Relaxed point defects in HfTaSi (Fmmm)

Each is one defect in a periodic cell, named by the atoms that it adds and removes. Nearby atoms may have rearranged, and its site needn't be the most stable one. Unless it was free, the lattice is the bulk crystal's, which may come from another functional.

One Hf vacancy (Hf15Si16Ta16), relaxed in r2SCAN:
47
Lattice="-8.7911 0 5.1267 -8.7911 0 -5.1267 0 -9.0822 -5.1267" pbc="T T T"
Ta -8.802 -7.647 -7.641
Si -11 -6.805 -6.41
Si -6.583 -6.805 -6.408
Ta -4.395 -7.664 -5.127
Ta -13.171 -7.647 -5.127
Ta -8.783 -5.984 -5.127
Hf -11.779 -4.527 -5.127
Hf -5.82 -4.502 -5.127
Ta -8.816 -3.183 -5.127
Si -15.434 -6.873 -3.882
Si -2.178 -6.838 -3.859
Si -10.969 -2.245 -3.859
Si -6.643 -2.21 -3.882
Si -11 -6.805 -3.844
Si -6.583 -6.805 -3.846
Ta -8.802 -7.647 -2.612
Ta -13.198 -5.965 -2.567
Ta -4.407 -5.965 -2.56
Hf -16.148 -4.541 -2.563
Hf -10.213 -4.541 -2.563
Hf -7.357 -4.541 -2.563
Hf -1.422 -4.541 -2.563
Ta -13.198 -3.118 -2.56
Ta -4.407 -3.118 -2.567
Hf -11.765 0 -2.578
Hf -5.86 0 -2.616
Ta -8.802 -1.435 -2.514
Si -10.969 -6.838 -1.267
Si -11 -2.277 -1.283
Si -6.583 -2.278 -1.281
Si -2.178 -2.245 -1.267
Si -6.643 -6.873 -1.244
Si -15.434 -2.21 -1.244
Ta -8.816 -5.899 0
Hf -11.779 -4.555 0
Hf -5.82 -4.58 0
Ta -8.783 -3.099 0
Ta -13.171 -1.435 0
Ta -4.395 -1.419 0
Hf -10.214 0 0
Hf -7.355 0 0
Hf -1.118 0 0
Si -11 -2.277 1.283
Si -6.583 -2.278 1.281
Ta -8.802 -1.435 2.514
Hf -11.765 0 2.578
Hf -5.86 0 2.616
